Relaxed structures from a DFT study of HF adsorbed on a free monolayer of MoS2

They can include metastable forms and reference structures, such as a clean host or a free molecule. Learned potentials proposed many of the starting structures, and made any amorphous part.

A slab (FHMo16S32), relaxed in r2SCAN+rVV10 with the first atom held:
50
Lattice="12.6927 0 0 -6.3464 10.9922 0 0 0 20" pbc="T T F"
S 1.587 0.916 5
S 4.762 0.917 4.993
S 7.934 0.917 4.994
S 11.106 0.917 4.995
S 0 3.665 4.995
S 3.175 3.665 4.993
S 6.348 3.665 4.994
S 9.52 3.665 4.995
S -1.586 6.412 4.995
S 1.588 6.413 4.994
S 4.761 6.413 4.994
S 7.934 6.412 4.995
S -3.172 9.159 4.995
S 0.001 9.161 4.994
S 3.175 9.161 4.995
S 6.347 9.159 4.995
Mo 3.179 1.835 6.55
Mo 6.347 1.832 6.55
Mo 1.588 4.58 6.549
Mo 4.761 4.581 6.549
Mo 0.001 7.329 6.55
Mo 3.174 7.329 6.55
Mo -1.586 10.078 6.549
Mo 1.588 10.077 6.55
Mo -0.004 1.836 6.551
Mo 9.52 1.833 6.55
Mo -1.586 4.581 6.551
Mo 7.934 4.58 6.55
Mo -3.172 7.328 6.551
Mo 6.347 7.328 6.55
Mo -4.758 10.071 6.551
Mo 4.761 10.077 6.55
S 1.586 0.916 8.097
S 4.763 0.917 8.106
S 7.933 0.916 8.106
S 11.104 0.917 8.106
S 0.001 3.667 8.107
S 3.175 3.667 8.106
S 6.347 3.664 8.106
S 9.52 3.665 8.106
S -1.585 6.413 8.106
S 1.588 6.412 8.105
S 4.76 6.412 8.105
S 7.934 6.412 8.106
S -3.17 9.159 8.107
S 0.001 9.161 8.105
S 3.174 9.161 8.105
S 6.346 9.158 8.106
H 2.31 1.351 10.245
F 2.827 1.663 10.953

A slab (FHMo16S32), relaxed in r2SCAN+rVV10 with the first atom held:
50
Lattice="12.6927 0 0 -6.3464 10.9922 0 0 0 20" pbc="T T F"
S 1.587 0.916 5
S 4.761 0.917 4.996
S 7.933 0.917 4.996
S 11.105 0.917 4.996
S 0 3.666 4.994
S 3.174 3.666 4.994
S 6.347 3.664 4.995
S 9.52 3.664 4.995
S -1.586 6.413 4.995
S 1.587 6.413 4.996
S 4.76 6.413 4.995
S 7.933 6.412 4.996
S -3.173 9.16 4.996
S 0 9.161 4.996
S 3.174 9.161 4.996
S 6.347 9.16 4.996
Mo -0.004 1.836 6.551
Mo 3.178 1.836 6.551
Mo 6.347 1.833 6.552
Mo 9.52 1.833 6.552
Mo -1.586 4.581 6.55
Mo 1.587 4.58 6.551
Mo 4.76 4.581 6.55
Mo 7.933 4.58 6.551
Mo -3.172 7.328 6.551
Mo 0 7.329 6.551
Mo 3.174 7.329 6.551
Mo 6.347 7.328 6.551
Mo -4.759 10.071 6.552
Mo -1.587 10.077 6.551
Mo 1.587 10.077 6.551
Mo 4.761 10.077 6.551
S 1.587 0.916 8.097
S 4.761 0.917 8.107
S 7.933 0.917 8.107
S 11.105 0.917 8.107
S -0.001 3.667 8.107
S 3.175 3.667 8.107
S 6.347 3.665 8.107
S 9.52 3.665 8.107
S -1.586 6.412 8.106
S 1.587 6.412 8.107
S 4.76 6.412 8.106
S 7.933 6.412 8.107
S -3.171 9.158 8.107
S 0 9.161 8.107
S 3.174 9.161 8.107
S 6.345 9.158 8.107
H 1.586 1.717 10.267
F 1.586 2.325 10.971

A slab (FHMo16S32), relaxed in r2SCAN+rVV10 with the first atom held:
50
Lattice="12.6927 0 0 -6.3464 10.9922 0 0 0 20" pbc="T T F"
S 1.587 0.916 5
S 4.76 0.917 5.001
S 7.933 0.917 5.001
S 11.107 0.916 5
S 0.001 3.666 5.006
S 3.175 3.666 5.001
S 6.347 3.666 5.002
S 9.519 3.666 5.001
S -1.587 6.415 5.001
S 1.588 6.414 5.001
S 4.761 6.414 5.002
S 7.933 6.414 5.002
S -3.173 9.162 5.001
S 0 9.162 5.001
S 3.174 9.162 5.001
S 6.347 9.161 5.001
Mo 0.001 1.828 6.556
Mo 3.173 1.833 6.556
Mo 6.347 1.834 6.556
Mo 9.521 1.833 6.556
Mo -1.591 4.584 6.557
Mo 1.593 4.584 6.557
Mo 4.761 4.582 6.557
Mo 7.933 4.582 6.557
Mo -3.173 7.33 6.557
Mo 0 7.329 6.557
Mo 3.174 7.33 6.557
Mo 6.347 7.33 6.557
Mo -4.759 10.078 6.557
Mo -1.586 10.078 6.556
Mo 1.587 10.078 6.556
Mo 4.76 10.078 6.556
S 1.588 0.916 8.113
S 4.76 0.917 8.111
S 7.934 0.917 8.111
S 11.106 0.916 8.113
S 0 3.667 8.102
S 3.176 3.665 8.113
S 6.347 3.665 8.112
S 9.518 3.665 8.113
S -1.588 6.416 8.112
S 1.589 6.416 8.112
S 4.761 6.414 8.113
S 7.933 6.414 8.113
S -3.173 9.162 8.112
S 0 9.162 8.112
S 3.174 9.162 8.112
S 6.347 9.162 8.113
H 0 2.86 10.259
F 0.005 2.264 10.973
